Relaxed structures: P63/mcm Hf5Ge3(10-10) on P4/nmm WO3(001)

2 cells of Hf5Ge3(10-10) on 3 of WO3(001), with [0001] along [100]; the film is strained by +0.3% and −3.6% in the plane and +0.8% along its normal. The learned potential PET-MAD placed the film on the substrate, for up to three pairs of terminations. DFT then relaxed up to 6 Å on each side of the interface, with the rest of the substrate held and the rest of the film rigid, and the same atoms of each slab alone.

The interface (24 Ge, 40 Hf, 108 O and 36 W atoms), relaxed in r2SCAN+rVV10:
208
Lattice="5.3025 0 0 0 15.9074 0 0 0 50.4" pbc="T T F"
O 0 2.65 6.884
O 0 7.953 6.884
O 0 13.255 6.884
W 0.006 2.653 8.569
W 0.006 7.956 8.569
W 0.006 13.258 8.569
O 1.351 1.299 8.844
O 3.949 1.298 8.846
O 1.346 4.006 8.834
O 3.942 3.998 8.834
O 1.351 6.601 8.844
O 3.949 6.601 8.846
O 1.346 9.309 8.834
O 3.942 9.301 8.834
O 1.351 11.904 8.844
O 3.949 11.903 8.846
O 1.346 14.611 8.834
O 3.942 14.603 8.834
W 2.656 0.001 9.26
W 2.656 5.304 9.26
W 2.656 10.606 9.26
O 5.3 2.655 10.892
O 5.3 7.958 10.892
O 5.3 13.26 10.892
O 2.653 5.3 10.978
O 2.653 10.602 10.978
O 2.653 15.905 10.978
W 0 2.651 12.647
W 0 7.954 12.647
W 0 13.256 12.647
O 1.326 1.326 12.903
O 3.977 1.326 12.903
O 1.326 3.977 12.903
O 3.977 3.977 12.903
O 1.326 6.628 12.903
O 3.977 6.628 12.903
O 1.326 9.279 12.903
O 3.977 9.279 12.903
O 1.326 11.931 12.903
O 3.977 11.931 12.903
O 1.326 14.582 12.903
O 3.977 14.582 12.903
W 2.651 0 13.16
W 2.651 5.303 13.16
W 2.651 10.605 13.16
O 0 2.651 14.814
O 0 7.954 14.814
O 0 13.256 14.814
O 2.651 0 14.913
O 2.651 5.303 14.913
O 2.651 10.605 14.913
W 0 2.651 16.567
W 0 7.954 16.567
W 0 13.256 16.567
O 1.326 1.326 16.823
O 3.977 1.326 16.823
O 1.326 3.977 16.823
O 3.977 3.977 16.823
O 1.326 6.628 16.823
O 3.977 6.628 16.823
O 1.326 9.279 16.823
O 3.977 9.279 16.823
O 1.326 11.931 16.823
O 3.977 11.931 16.823
O 1.326 14.582 16.823
O 3.977 14.582 16.823
W 2.651 0 17.08
W 2.651 5.303 17.08
W 2.651 10.605 17.08
O 0 2.651 18.734
O 0 7.954 18.734
O 0 13.256 18.734
O 2.651 0 18.833
O 2.651 5.303 18.833
O 2.651 10.605 18.833
W 0 2.651 20.487
W 0 7.954 20.487
W 0 13.256 20.487
O 1.326 1.326 20.744
O 3.977 1.326 20.744
O 1.326 3.977 20.744
O 3.977 3.977 20.744
O 1.326 6.628 20.744
O 3.977 6.628 20.744
O 1.326 9.279 20.744
O 3.977 9.279 20.744
O 1.326 11.931 20.744
O 3.977 11.931 20.744
O 1.326 14.582 20.744
O 3.977 14.582 20.744
W 2.651 0 21
W 2.651 5.303 21
W 2.651 10.605 21
O 0 2.651 22.654
O 0 7.954 22.654
O 0 13.256 22.654
O 2.651 0 22.753
O 2.651 5.303 22.753
O 2.651 10.605 22.753
W 0 2.651 24.408
W 0 7.954 24.408
W 0 13.256 24.408
O 1.326 1.326 24.664
O 3.977 1.326 24.664
O 1.326 3.977 24.664
O 3.977 3.977 24.664
O 1.326 6.628 24.664
O 3.977 6.628 24.664
O 1.326 9.279 24.664
O 3.977 9.279 24.664
W 2.65 10.607 24.717
O 1.326 11.931 24.664
O 3.977 11.931 24.664
O 1.326 14.582 24.664
O 3.977 14.582 24.664
W 2.659 0.01 24.761
W 2.642 5.293 24.754
O 5.288 2.65 26.63
O 0.358 8.033 26.598
O 5.022 13.153 26.578
O 2.675 0.083 26.692
O 2.596 5.242 26.699
O 2.666 10.591 26.665
O 4.179 6.517 28.224
W 0.039 7.929 28.288
W 0.007 13.255 28.281
O 1.118 14.7 28.262
W 0.001 2.658 28.403
W 2.666 5.339 28.508
O 3.943 9.128 28.484
W 2.675 10.596 28.484
O 1.431 12.067 28.481
W 2.657 15.863 28.508
O 4.115 1.164 28.617
O 1.184 4.133 28.599
O 3.785 14.425 28.82
O 1.47 1.552 29.001
O 3.809 3.758 29.015
O 1.499 6.737 29.019
O 1.213 9.362 29.05
O 4.167 11.811 29.026
O 2.707 10.602 30.396
O 3.737 5.707 30.491
O 1.747 15.521 30.482
Hf 1.357 1.595 31.151
Hf 4.065 3.733 31.171
Hf 1.32 9.502 31.309
Hf 4.112 11.723 31.28
Hf 5.287 6.572 31.77
Hf 0.17 14.645 31.765
Hf 2.655 6.675 31.929
Hf 2.801 14.538 31.945
Ge 4.127 1.119 32.156
Ge 1.321 4.191 32.167
Ge 4.025 9.004 32.302
Ge 1.418 12.213 32.308
Ge 1.419 0.224 33.789
Ge 4.032 5.088 33.79
Ge 1.31 8.169 33.822
Ge 4.146 13.04 33.815
Hf 0.074 2.652 34.144
Hf 2.726 2.655 34.119
Hf 0.073 10.603 34.172
Hf 2.724 10.609 34.175
Hf 1.371 5.632 34.744
Hf 4.081 15.581 34.742
Hf 4.002 7.604 34.792
Hf 1.452 13.615 34.798
Hf 1.4 0.66 36.479
Ge 4.053 1.758 36.479
Ge 1.398 3.549 36.477
Hf 4.052 4.646 36.478
Hf 1.4 8.614 36.479
Ge 4.053 9.711 36.479
Ge 1.398 11.502 36.477
Hf 4.052 12.6 36.478
Hf 1.402 5.633 38.224
Hf 4.051 7.627 38.227
Hf 1.402 13.586 38.224
Hf 4.051 15.581 38.227
Hf 0.073 2.655 38.781
Hf 2.724 2.653 38.78
Hf 0.073 10.608 38.781
Hf 2.724 10.607 38.78
Ge 1.399 0.225 39.181
Ge 4.052 5.08 39.182
Ge 1.399 8.179 39.181
Ge 4.052 13.034 39.182
Ge 4.052 1.107 40.701
Ge 1.4 4.198 40.702
Ge 4.052 9.06 40.701
Ge 1.4 12.152 40.702
Hf 0.073 6.631 41.11
Hf 2.724 6.629 41.11
Hf 0.073 14.585 41.11
Hf 2.724 14.583 41.11
Hf 1.4 1.673 41.724
Hf 4.052 3.632 41.725
Hf 1.4 9.626 41.724
Hf 4.052 11.586 41.725
Hf 4.051 0.583 43.331
Hf 1.399 4.723 43.332
Hf 4.051 8.536 43.331
Hf 1.399 12.677 43.332
Ge 4.051 5.706 43.433
Ge 1.402 7.554 43.43
Ge 4.051 13.659 43.433
Ge 1.402 15.507 43.43

The strained slab of P63/mcm Hf5Ge3(10-10) alone (24 Ge and 40 Hf atoms), relaxed in r2SCAN+rVV10:
64
Lattice="5.3025 0 0 0 15.9074 0 0 0 25.6" pbc="T T F"
Hf 1.448 1.549 6.889
Hf 4.099 3.775 6.888
Hf 1.448 9.503 6.889
Hf 4.099 11.729 6.888
Ge 4.099 1.105 6.998
Ge 1.448 4.218 7.014
Ge 4.099 9.059 6.998
Ge 1.448 12.172 7.014
Hf 0.123 6.639 7.298
Hf 2.774 6.639 7.297
Hf 0.123 14.593 7.298
Hf 2.774 14.593 7.297
Ge 1.449 0.191 9.237
Ge 4.1 5.133 9.237
Ge 1.449 8.145 9.237
Ge 4.1 13.086 9.237
Hf 0.123 2.662 9.472
Hf 2.774 2.662 9.473
Hf 0.123 10.615 9.472
Hf 2.774 10.616 9.473
Hf 1.448 5.564 10.049
Hf 4.1 7.714 10.047
Hf 1.448 13.518 10.049
Hf 4.1 15.668 10.047
Hf 1.449 0.668 11.857
Ge 4.101 1.765 11.857
Ge 1.446 3.557 11.855
Hf 4.1 4.654 11.856
Hf 1.449 8.622 11.857
Ge 4.101 9.719 11.857
Ge 1.446 11.51 11.855
Hf 4.1 12.608 11.856
Hf 1.45 5.641 13.603
Hf 4.099 7.635 13.605
Hf 1.45 13.594 13.603
Hf 4.099 15.588 13.605
Hf 0.122 2.662 14.159
Hf 2.772 2.661 14.158
Hf 0.122 10.616 14.159
Hf 2.772 10.615 14.158
Ge 1.448 0.233 14.559
Ge 4.1 5.088 14.56
Ge 1.448 8.187 14.559
Ge 4.1 13.041 14.56
Ge 4.1 1.115 16.079
Ge 1.449 4.206 16.08
Ge 4.1 9.068 16.079
Ge 1.449 12.16 16.08
Hf 0.122 6.639 16.489
Hf 2.773 6.637 16.488
Hf 0.122 14.593 16.489
Hf 2.773 14.59 16.488
Hf 1.448 1.68 17.102
Hf 4.1 3.64 17.103
Hf 1.448 9.634 17.102
Hf 4.1 11.593 17.103
Hf 4.099 0.591 18.709
Hf 1.448 4.731 18.71
Hf 4.099 8.544 18.709
Hf 1.448 12.684 18.71
Ge 4.1 5.713 18.811
Ge 1.45 7.561 18.809
Ge 4.1 13.667 18.811
Ge 1.45 15.515 18.809

The interface (24 Ge, 40 Hf, 108 O and 36 W atoms), relaxed in r2SCAN+rVV10:
208
Lattice="5.3025 0 0 0 15.9074 0 0 0 50.4" pbc="T T F"
O 0 2.65 6.726
O 0 7.953 6.726
O 0 13.255 6.726
W 0.006 2.653 8.411
W 0.006 7.956 8.411
W 0.006 13.258 8.411
O 1.351 1.299 8.686
O 3.949 1.298 8.687
O 1.346 4.006 8.676
O 3.942 3.998 8.676
O 1.351 6.601 8.686
O 3.949 6.601 8.687
O 1.346 9.309 8.676
O 3.942 9.301 8.676
O 1.351 11.904 8.686
O 3.949 11.903 8.687
O 1.346 14.611 8.676
O 3.942 14.603 8.676
W 2.656 0.001 9.102
W 2.656 5.304 9.102
W 2.656 10.606 9.102
O 5.3 2.655 10.734
O 5.3 7.958 10.734
O 5.3 13.26 10.734
O 2.653 5.3 10.819
O 2.653 10.602 10.819
O 2.653 15.905 10.819
W 0 2.651 12.488
W 0 7.954 12.488
W 0 13.256 12.488
O 1.326 1.326 12.745
O 3.977 1.326 12.745
O 1.326 3.977 12.745
O 3.977 3.977 12.745
O 1.326 6.628 12.745
O 3.977 6.628 12.745
O 1.326 9.279 12.745
O 3.977 9.279 12.745
O 1.326 11.931 12.745
O 3.977 11.931 12.745
O 1.326 14.582 12.745
O 3.977 14.582 12.745
W 2.651 0 13.001
W 2.651 5.303 13.001
W 2.651 10.605 13.001
O 0 2.651 14.655
O 0 7.954 14.655
O 0 13.256 14.655
O 2.651 0 14.754
O 2.651 5.303 14.754
O 2.651 10.605 14.754
W 0 2.651 16.409
W 0 7.954 16.409
W 0 13.256 16.409
O 1.326 1.326 16.665
O 3.977 1.326 16.665
O 1.326 3.977 16.665
O 3.977 3.977 16.665
O 1.326 6.628 16.665
O 3.977 6.628 16.665
O 1.326 9.279 16.665
O 3.977 9.279 16.665
O 1.326 11.931 16.665
O 3.977 11.931 16.665
O 1.326 14.582 16.665
O 3.977 14.582 16.665
W 2.651 0 16.922
W 2.651 5.303 16.922
W 2.651 10.605 16.922
O 0 2.651 18.576
O 0 7.954 18.576
O 0 13.256 18.576
O 2.651 0 18.675
O 2.651 5.303 18.675
O 2.651 10.605 18.675
W 0 2.651 20.329
W 0 7.954 20.329
W 0 13.256 20.329
O 1.326 1.326 20.585
O 3.977 1.326 20.585
O 1.326 3.977 20.585
O 3.977 3.977 20.585
O 1.326 6.628 20.585
O 3.977 6.628 20.585
O 1.326 9.279 20.585
O 3.977 9.279 20.585
O 1.326 11.931 20.585
O 3.977 11.931 20.585
O 1.326 14.582 20.585
O 3.977 14.582 20.585
W 2.651 0 20.842
W 2.651 5.303 20.842
W 2.651 10.605 20.842
O 0 2.651 22.496
O 0 7.954 22.496
O 0 13.256 22.496
O 2.651 0 22.595
O 2.651 5.303 22.595
O 2.651 10.605 22.595
W 0 2.651 24.249
W 0 7.954 24.249
W 0 13.256 24.249
O 1.326 1.326 24.506
O 3.977 1.326 24.506
O 1.326 3.977 24.506
O 3.977 3.977 24.506
O 1.326 6.628 24.506
O 3.977 6.628 24.506
O 1.326 9.279 24.506
O 3.977 9.279 24.506
O 1.326 11.931 24.506
O 3.977 11.931 24.506
O 1.326 14.582 24.506
O 3.977 14.582 24.506
W 2.642 5.312 24.594
W 2.649 10.601 24.637
W 2.651 15.896 24.594
O 0.037 2.724 26.437
O 0.121 7.737 26.38
O 2.506 5.357 26.524
O 2.661 10.713 26.451
O 0.018 13.553 26.642
O 2.662 15.711 26.608
W 0.01 7.997 28.09
W 0.002 2.688 28.16
O 1.419 9.192 28.179
O 4.118 9.363 28.205
W 2.645 5.322 28.347
O 3.869 6.755 28.311
W 2.653 0.053 28.409
O 1.315 1.32 28.358
O 3.973 1.342 28.391
O 3.942 4.016 28.411
W 2.664 10.607 28.366
W 0.008 13.271 28.352
O 1.28 11.936 28.514
O 3.962 12.032 28.511
O 1.284 4.01 28.611
O 1.157 6.692 29.059
O 1.332 14.588 29.086
O 4.04 14.629 29.09
O 2.662 10.267 30.147
O 2.976 5.565 30.306
O 2.652 0.368 30.492
Hf 1.303 6.769 31.218
Ge 0.011 1.363 31.31
Ge 5.267 9.186 31.326
Hf 1.337 14.713 31.318
Hf 3.997 14.708 31.294
Ge 2.657 12.401 31.436
Ge 2.603 4.188 31.61
Hf 3.951 6.741 31.722
Hf 2.67 1.678 32.043
Hf 2.637 9.79 32.077
Hf 0.004 11.793 32.297
Hf 0.013 3.772 32.454
Ge 2.622 7.782 33.934
Ge 0.014 13.962 33.88
Ge 2.666 15.661 33.896
Hf 0.012 0.882 33.964
Ge 0.079 6.03 33.967
Hf 5.3 8.879 34.015
Hf 2.665 12.82 34.044
Hf 2.707 4.991 34.071
Hf 2.67 1.95 35.615
Hf 0.027 3.942 35.732
Hf 2.665 9.902 35.67
Hf 0.016 11.896 35.717
Hf 1.345 6.92 36.27
Hf 3.996 6.919 36.267
Hf 1.345 14.874 36.27
Hf 3.996 14.872 36.267
Ge 0.02 1.398 36.662
Ge 2.668 4.486 36.66
Ge 0.02 9.352 36.662
Ge 2.668 12.439 36.66
Ge 2.669 0.508 38.197
Ge 0.018 5.375 38.195
Ge 2.669 8.462 38.197
Ge 0.018 13.329 38.195
Hf 1.345 2.942 38.589
Hf 3.996 2.942 38.589
Hf 1.345 10.896 38.589
Hf 3.996 10.895 38.589
Hf 0.02 7.918 39.147
Hf 0.02 15.871 39.147
Hf 2.67 5.921 39.151
Hf 2.67 13.874 39.151
Hf 2.668 0.907 40.878
Ge 0.018 2.034 40.907
Ge 2.667 3.846 40.907
Hf 0.018 4.979 40.88
Hf 2.668 8.861 40.878
Ge 0.018 9.988 40.907
Ge 2.667 11.8 40.907
Hf 0.018 12.933 40.88
Hf 2.666 5.89 42.728
Hf 0.014 7.937 42.723
Hf 2.666 13.844 42.728
Hf 0.014 15.89 42.723
Hf 1.34 2.943 43.216
Hf 3.992 2.932 43.215
Hf 1.34 10.897 43.216
Hf 3.992 10.886 43.215
Ge 2.663 0.509 43.627
Ge 0.011 5.364 43.636
Ge 2.663 8.463 43.627
Ge 0.011 13.318 43.636

The strained slab of P63/mcm Hf5Ge3(10-10) alone (24 Ge and 40 Hf atoms), relaxed in r2SCAN+rVV10:
64
Lattice="5.3025 0 0 0 15.9074 0 0 0 25.6" pbc="T T F"
Ge 0.015 1.473 6.612
Ge 2.666 4.602 6.611
Ge 0.015 9.426 6.612
Ge 2.666 12.555 6.611
Hf 1.341 7.016 7.051
Hf 3.992 7.013 7.052
Hf 1.341 14.969 7.051
Hf 3.992 14.967 7.052
Hf 2.666 2.049 7.541
Hf 0.015 4.026 7.541
Hf 2.666 10.003 7.541
Hf 0.015 11.979 7.541
Ge 0.017 6.104 9.329
Ge 2.666 7.924 9.329
Ge 0.017 14.057 9.329
Ge 2.666 15.878 9.329
Hf 0.015 1.046 9.359
Hf 2.667 5.028 9.358
Hf 0.015 9 9.359
Hf 2.667 12.982 9.358
Hf 2.667 2.047 11.08
Hf 0.015 4.026 11.079
Hf 2.667 10.001 11.08
Hf 0.015 11.979 11.079
Hf 1.341 7.015 11.641
Hf 3.992 7.013 11.638
Hf 1.341 14.968 11.641
Hf 3.992 14.967 11.638
Ge 0.016 1.493 12.032
Ge 2.665 4.58 12.031
Ge 0.016 9.447 12.032
Ge 2.665 12.534 12.031
Ge 2.665 0.603 13.567
Ge 0.014 5.47 13.566
Ge 2.665 8.557 13.567
Ge 0.014 13.424 13.566
Hf 1.341 3.037 13.959
Hf 3.992 3.036 13.96
Hf 1.341 10.991 13.959
Hf 3.992 10.99 13.96
Hf 0.016 0.059 14.518
Hf 2.666 6.016 14.522
Hf 0.016 8.012 14.518
Hf 2.666 13.969 14.522
Hf 2.664 1.002 16.249
Hf 2.664 8.955 16.249
Ge 0.014 2.129 16.278
Ge 2.664 3.941 16.277
Hf 0.014 5.074 16.25
Ge 0.014 10.082 16.278
Ge 2.664 11.895 16.277
Hf 0.014 13.027 16.25
Hf 0.01 0.078 18.093
Hf 2.663 5.985 18.099
Hf 0.01 8.031 18.093
Hf 2.663 13.938 18.099
Hf 1.337 3.038 18.587
Hf 3.988 3.027 18.585
Hf 1.337 10.991 18.587
Hf 3.988 10.981 18.585
Ge 2.659 0.604 18.997
Ge 0.007 5.459 19.006
Ge 2.659 8.557 18.997
Ge 0.007 13.413 19.006

The interface (24 Ge, 40 Hf, 108 O and 36 W atoms), relaxed in r2SCAN+rVV10:
208
Lattice="5.3025 0 0 0 15.9074 0 0 0 50.4" pbc="T T F"
O 0 2.65 6.699
O 0 7.953 6.699
O 0 13.255 6.699
W 0.006 2.653 8.384
W 0.006 7.956 8.384
W 0.006 13.258 8.384
O 1.346 4.006 8.649
O 3.942 3.998 8.649
O 1.346 9.309 8.649
O 3.942 9.301 8.649
O 1.346 14.611 8.649
O 3.942 14.603 8.649
O 1.351 1.299 8.659
O 3.949 1.298 8.661
O 1.351 6.601 8.659
O 3.949 6.601 8.661
O 1.351 11.904 8.659
O 3.949 11.903 8.661
W 2.656 0.001 9.075
W 2.656 5.304 9.075
W 2.656 10.606 9.075
O 5.3 2.655 10.707
O 5.3 7.958 10.707
O 5.3 13.26 10.707
O 2.653 5.3 10.793
O 2.653 10.602 10.793
O 2.653 15.905 10.793
W 0 2.651 12.462
W 0 7.954 12.462
W 0 13.256 12.462
O 1.326 1.326 12.718
O 3.977 1.326 12.718
O 1.326 3.977 12.718
O 3.977 3.977 12.718
O 1.326 6.628 12.718
O 3.977 6.628 12.718
O 1.326 9.279 12.718
O 3.977 9.279 12.718
O 1.326 11.931 12.718
O 3.977 11.931 12.718
O 1.326 14.582 12.718
O 3.977 14.582 12.718
W 2.651 0 12.975
W 2.651 5.303 12.975
W 2.651 10.605 12.975
O 0 2.651 14.629
O 0 7.954 14.629
O 0 13.256 14.629
O 2.651 0 14.728
O 2.651 5.303 14.728
O 2.651 10.605 14.728
W 0 2.651 16.382
W 0 7.954 16.382
W 0 13.256 16.382
O 1.326 1.326 16.639
O 3.977 1.326 16.639
O 1.326 3.977 16.639
O 3.977 3.977 16.639
O 1.326 6.628 16.639
O 3.977 6.628 16.639
O 1.326 9.279 16.639
O 3.977 9.279 16.639
O 1.326 11.931 16.639
O 3.977 11.931 16.639
O 1.326 14.582 16.639
O 3.977 14.582 16.639
W 2.651 0 16.895
W 2.651 5.303 16.895
W 2.651 10.605 16.895
O 0 2.651 18.549
O 0 7.954 18.549
O 0 13.256 18.549
O 2.651 0 18.648
O 2.651 5.303 18.648
O 2.651 10.605 18.648
W 0 2.651 20.302
W 0 7.954 20.302
W 0 13.256 20.302
O 1.326 1.326 20.559
O 3.977 1.326 20.559
O 1.326 3.977 20.559
O 3.977 3.977 20.559
O 1.326 6.628 20.559
O 3.977 6.628 20.559
O 1.326 9.279 20.559
O 3.977 9.279 20.559
O 1.326 11.931 20.559
O 3.977 11.931 20.559
O 1.326 14.582 20.559
O 3.977 14.582 20.559
W 2.651 0 20.816
W 2.651 5.303 20.816
W 2.651 10.605 20.816
O 0 2.651 22.47
O 0 7.954 22.47
O 0 13.256 22.47
O 2.651 0 22.569
O 2.651 5.303 22.569
O 2.651 10.605 22.569
W 0 2.651 24.223
W 0 7.954 24.223
W 0 13.256 24.223
O 1.326 1.326 24.479
O 3.977 1.326 24.479
O 1.326 3.977 24.479
O 3.977 3.977 24.479
O 1.326 6.628 24.479
O 3.977 6.628 24.479
O 1.326 9.279 24.479
O 3.977 9.279 24.479
O 1.326 11.931 24.479
O 3.977 11.931 24.479
O 1.326 14.582 24.479
O 3.977 14.582 24.479
W 2.655 5.296 24.595
W 2.656 10.616 24.59
W 2.639 15.903 24.603
O 0.004 13.314 26.289
O 0.136 2.733 26.405
O 2.46 0.025 26.476
O 2.73 10.611 26.453
O 5.17 7.742 26.573
O 2.745 5.267 26.664
W 5.29 13.261 28.002
W 5.208 2.545 28.117
O 3.735 14.419 28.123
O 3.944 1.337 28.19
O 1.468 12.171 28.157
W 0.064 8.023 28.275
O 1.252 9.378 28.306
W 2.702 10.676 28.331
W 2.527 15.799 28.355
O 4.463 4.183 28.545
W 2.884 5.465 28.483
O 1.485 6.704 28.535
O 3.927 9.208 28.505
O 4.174 11.879 28.501
O 1.387 1.6 28.638
O 1.018 14.753 28.656
O 4.08 6.711 29.385
O 1.997 4.276 29.561
O 2.353 10.872 30.137
O 3.098 15.776 30.121
Hf 1.683 3.703 31.549
Hf 4.102 7.264 31.578
Ge 4.397 2.408 31.655
Ge 1.334 8.509 31.688
Ge 4.343 10.228 31.737
Hf 4.152 15.384 31.731
Ge 1.352 0.71 31.775
Hf 1.532 11.502 31.778
O 2.888 5.482 31.982
Hf 4.233 4.494 33.385
Hf 1.524 6.441 33.398
Hf 4.175 12.413 33.426
Hf 1.538 14.442 33.444
Hf 2.874 1.54 33.893
Hf 2.855 9.405 33.898
Hf 0.209 1.509 34.121
Hf 0.214 9.444 34.096
Ge 1.541 3.913 34.419
Ge 4.196 7.032 34.423
Ge 4.173 14.976 34.436
Ge 1.544 11.878 34.456
Ge 4.16 3.058 35.942
Ge 1.562 7.894 35.939
Ge 4.161 10.997 35.941
Ge 1.568 15.861 35.946
Hf 0.214 5.473 36.339
Hf 2.865 5.476 36.305
Hf 0.209 13.432 36.337
Hf 2.861 13.429 36.353
Hf 4.189 0.501 36.898
Hf 1.538 2.495 36.897
Hf 4.189 8.455 36.898
Hf 1.538 10.448 36.897
Hf 4.19 3.482 38.645
Ge 1.54 4.579 38.645
Ge 4.187 6.37 38.643
Hf 1.539 7.468 38.644
Hf 4.19 11.436 38.645
Ge 1.54 12.533 38.645
Ge 4.187 14.324 38.643
Hf 1.539 15.422 38.644
Hf 4.186 0.48 40.396
Hf 1.534 2.513 40.392
Hf 4.186 8.434 40.396
Hf 1.534 10.467 40.392
Hf 0.21 5.475 40.997
Hf 2.861 5.478 40.998
Hf 0.21 13.428 40.997
Hf 2.861 13.431 40.998
Ge 4.185 3.022 41.279
Ge 1.534 7.927 41.279
Ge 4.185 10.975 41.279
Ge 1.534 15.881 41.279
Ge 1.54 3.947 43.053
Ge 4.188 7 43.061
Ge 1.54 11.9 43.053
Ge 4.188 14.954 43.061
Hf 0.212 1.498 43.24
Hf 2.862 1.496 43.243
Hf 2.862 9.45 43.243
Hf 0.212 9.452 43.24
Hf 4.191 4.349 43.712
Hf 1.534 6.602 43.707
Hf 4.191 12.303 43.712
Hf 1.534 14.556 43.707

The strained slab of P63/mcm Hf5Ge3(10-10) alone (24 Ge and 40 Hf atoms), relaxed in r2SCAN+rVV10:
64
Lattice="5.3025 0 0 0 15.9074 0 0 0 25.6" pbc="T T F"
Ge 1.525 0.608 6.772
Ge 4.176 2.386 6.773
Ge 1.525 8.561 6.773
Ge 4.176 10.34 6.773
Hf 1.525 3.45 6.922
Hf 4.176 7.497 6.922
Hf 1.525 11.404 6.922
Hf 4.176 15.451 6.922
Hf 4.176 4.479 8.518
Hf 1.525 6.468 8.518
Hf 4.176 12.433 8.518
Hf 1.525 14.422 8.518
Hf 0.199 1.497 9.11
Hf 2.85 1.497 9.11
Hf 0.199 9.45 9.11
Hf 2.85 9.45 9.111
Ge 1.524 3.933 9.535
Ge 4.176 7.014 9.536
Ge 1.524 11.887 9.535
Ge 4.176 14.968 9.535
Ge 4.176 3.047 11.04
Ge 1.525 7.9 11.04
Ge 4.176 11.001 11.04
Ge 1.525 15.854 11.04
Hf 0.199 5.474 11.446
Hf 2.85 5.473 11.445
Hf 0.199 13.427 11.446
Hf 2.85 13.427 11.445
Hf 4.176 0.5 11.998
Hf 1.525 2.494 11.996
Hf 4.176 8.454 11.998
Hf 1.525 10.447 11.996
Hf 4.177 3.481 13.745
Ge 1.526 4.578 13.745
Ge 4.174 6.369 13.743
Hf 1.526 7.467 13.744
Hf 4.177 11.434 13.745
Ge 1.526 12.532 13.745
Ge 4.174 14.323 13.743
Hf 1.526 15.42 13.744
Hf 4.173 0.479 15.496
Hf 1.521 2.512 15.492
Hf 4.173 8.433 15.496
Hf 1.521 10.466 15.492
Hf 0.197 5.473 16.096
Hf 2.848 5.476 16.098
Hf 0.197 13.427 16.096
Hf 2.848 13.43 16.098
Ge 4.171 3.021 16.379
Ge 1.521 7.926 16.379
Ge 4.171 10.974 16.379
Ge 1.521 15.88 16.379
Ge 1.527 3.945 18.153
Ge 4.175 6.999 18.161
Ge 1.527 11.899 18.153
Ge 4.175 14.953 18.161
Hf 0.199 1.497 18.34
Hf 2.849 1.495 18.342
Hf 2.849 9.448 18.342
Hf 0.199 9.451 18.34
Hf 4.178 4.348 18.812
Hf 1.521 6.601 18.806
Hf 4.178 12.302 18.812
Hf 1.521 14.554 18.806
